Relaxed structures: I-42d CuAlSe2(101) on P42/mnm GeO2(110)

1 cell of CuAlSe2(101) on 2 of GeO2(110), with [010] along [001]; the film is strained by +3.1% and +0.8% in the plane and −1.9% along its normal. The learned potential PET-MAD placed the film on the substrate, for up to three pairs of terminations. DFT then relaxed up to 6 Å on each side of the interface, with the rest of the substrate held and the rest of the film rigid, and the same atoms of each slab alone.

The strained slab of I-42d CuAlSe2(101) alone (10 Al, 10 Cu and 20 Se atoms), relaxed in r2SCAN+rVV10:
40
Lattice="-5.7505 0 0 -2.8753 -6.2219 0 0 0 38.4" pbc="T T F"
Se -3.068 -5.447 7.5
Se -3.054 -1.677 8.492
Al -4.035 -3.79 8.766
Al -7.383 -6.145 9.212
Se -6.053 -4.184 9.914
Cu -1.718 -2.255 10.411
Se -5.914 -0.481 11.108
Cu -4.481 -4.803 11.623
Se -3.068 -2.931 12.324
Al -4.479 -1.078 12.938
Se -5.964 -5.422 13.536
Al -7.356 -3.543 14.139
Se -5.932 -1.689 14.758
Cu -4.466 -6.015 15.354
Se -3.028 -4.153 15.978
Cu -4.463 -2.286 16.598
Se -3.055 -0.395 17.196
Al -7.355 -4.762 17.817
Se -5.964 -2.883 18.415
Al -1.605 -1.004 19.018
Se -3.057 -5.372 19.636
Cu -4.466 -3.476 20.232
Se -3.028 -1.614 20.857
Cu -7.339 -5.97 21.477
Se -5.931 -4.078 22.075
Al -1.604 -2.223 22.696
Se -0.214 -0.345 23.294
Al -4.481 -4.688 23.897
Se -3.057 -2.834 24.515
Cu -4.466 -0.938 25.111
Se -5.904 -5.298 25.735
Cu -1.603 -3.459 26.382
Se -5.936 -1.569 26.929
Al -4.497 -5.972 27.576
Se -3.152 -4.043 28.149
Al -4.588 -2.183 28.86
Se -3.201 -0.219 29.335
Cu -7.02 -4.091 29.551
Cu -1.526 -1.542 30.11
Se -5.596 -2.821 30.889

The interface (10 Al, 10 Cu, 24 Ge, 48 O and 20 Se atoms), relaxed in r2SCAN+rVV10:
112
Lattice="-5.7505 0 0 -2.8753 -6.2219 0 0 0 56" pbc="T T F"
O -5.753 -6.219 6.735
O -2.878 -6.219 6.735
O -7.189 -4.265 7.833
O -4.313 -4.265 7.833
O -4.315 -1.963 7.824
O -1.44 -1.963 7.824
Ge -4.315 -0.002 7.809
Ge -1.44 -0.002 7.809
Ge -5.752 -3.113 8.119
Ge -2.877 -3.113 8.119
O -5.75 -0.005 9.175
O -2.875 -0.005 9.175
O -5.751 -3.111 9.916
O -2.876 -3.111 9.916
Ge -2.876 -0.001 11.047
Ge 0 -0.001 11.047
O -7.189 -4.999 11.1
O -4.313 -4.999 11.1
O -4.313 -1.225 11.105
O -1.438 -1.225 11.105
Ge -4.313 -3.112 11.156
Ge -1.438 -3.112 11.156
O -5.75 -3.111 12.312
O -2.875 -3.111 12.312
O -2.875 0 13.003
O 0 0 13.003
O -7.188 -4.321 14.213
O -4.313 -4.321 14.213
Ge -5.75 -3.111 14.213
Ge -2.875 -3.111 14.213
O -4.313 -1.901 14.213
O -1.438 -1.901 14.213
Ge -4.313 0 14.213
Ge -1.438 0 14.213
O -2.875 0 15.423
O 0 0 15.423
O -5.75 -3.111 16.114
O -2.875 -3.111 16.114
O -7.188 -5.012 17.324
O -4.313 -5.012 17.324
Ge -4.313 -3.111 17.324
Ge -1.438 -3.111 17.324
O -4.313 -1.21 17.324
O -1.438 -1.21 17.324
Ge -2.875 0 17.324
Ge 0 0 17.324
O -5.75 -3.111 18.534
O -2.875 -3.111 18.534
O -2.875 0 19.225
O 0 0 19.225
Ge -7.204 -6.218 20.403
Ge -4.296 -6.22 20.418
O -7.186 -4.318 20.437
O -4.313 -4.327 20.439
O -4.314 -1.894 20.43
O -1.434 -1.89 20.433
Ge -5.748 -3.106 20.462
Ge -2.876 -3.11 20.463
O -2.892 -0.007 21.59
O -5.731 -0.001 21.668
O -2.869 -3.127 22.344
O -5.735 -3.089 22.356
Ge -2.874 -0.003 23.366
O -4.349 -5.02 23.515
O -1.458 -1.195 23.519
Ge -2.889 -6.212 23.617
Ge -7.152 -3.129 23.619
Ge -4.28 -3.103 23.644
O -7.149 -5.05 23.659
O -4.282 -1.173 23.689
O -5.715 -3.129 24.804
O -2.811 -3.09 24.776
Se -3.706 -6.051 26.149
Cu -2.326 -1.571 26.175
Cu -5.311 -4.159 26.563
Se -3.991 -2.326 27.592
Al -5.271 -0.367 28.076
Se -6.7 -4.69 28.493
Al -2.344 -2.842 29.247
Se -0.976 -0.956 29.898
Cu -5.301 -5.286 30.399
Se -3.781 -3.493 31.069
Cu -5.216 -1.626 31.689
Se -6.683 -5.957 32.287
Al -2.356 -4.101 32.908
Se -6.717 -2.223 33.506
Al -2.357 -0.344 34.109
Se -3.809 -4.712 34.728
Cu -5.218 -2.816 35.324
Se -3.781 -0.954 35.948
Cu -8.091 -5.309 36.568
Se -6.683 -3.418 37.166
Al -2.356 -1.563 37.787
Se -3.841 -5.906 38.385
Al -5.233 -4.028 38.988
Se -3.809 -2.173 39.606
Cu -5.218 -0.277 40.202
Se -6.656 -4.637 40.827
Cu -2.34 -2.771 41.447
Se -0.932 -0.879 42.045
Al -5.231 -5.246 42.666
Se -3.841 -3.368 43.264
Al -5.233 -1.489 43.867
Se -6.699 -5.858 44.468
Cu -2.336 -3.977 45.173
Se -6.669 -2.07 45.688
Cu -2.499 -0.3 46.392
Se -3.924 -4.605 46.869
Al -5.263 -2.651 47.581
Al -7.672 -5.01 48.042
Se -3.815 -0.896 48.317
Se -6.71 -3.337 49.289

The strained slab of I-42d CuAlSe2(101) alone (10 Al, 10 Cu and 20 Se atoms), relaxed in r2SCAN+rVV10:
40
Lattice="-5.7505 0 0 -2.8753 -6.2219 0 0 0 38.4" pbc="T T F"
Se -3.437 -5.943 7.515
Cu -2.249 -1.026 8.212
Cu -4.88 -4.675 8.842
Se -3.908 -2.333 9.053
Al -5.307 -0.379 9.538
Se -6.746 -4.747 10.243
Al -2.343 -2.818 10.832
Se -0.902 -0.995 11.465
Cu -5.2 -5.331 12.015
Se -3.748 -3.49 12.668
Cu -5.183 -1.623 13.288
Se -6.65 -5.954 13.887
Al -2.324 -4.099 14.508
Se -6.684 -2.22 15.106
Al -2.325 -0.342 15.709
Se -3.776 -4.709 16.327
Cu -5.185 -2.813 16.923
Se -3.748 -0.951 17.547
Cu -8.058 -5.306 18.167
Se -6.65 -3.415 18.765
Al -2.324 -1.56 19.386
Se -3.809 -5.904 19.985
Al -5.2 -4.025 20.587
Se -3.776 -2.171 21.206
Cu -5.185 -0.275 21.802
Se -6.623 -4.635 22.426
Cu -2.308 -2.768 23.046
Se -0.899 -0.876 23.644
Al -5.199 -5.243 24.265
Se -3.809 -3.365 24.863
Al -5.2 -1.486 25.466
Se -6.666 -5.856 26.067
Cu -2.303 -3.974 26.772
Se -6.636 -2.067 27.288
Cu -2.466 -0.297 27.991
Se -3.891 -4.602 28.468
Al -5.23 -2.649 29.181
Al -7.639 -5.007 29.642
Se -3.783 -0.893 29.917
Se -6.677 -3.334 30.889
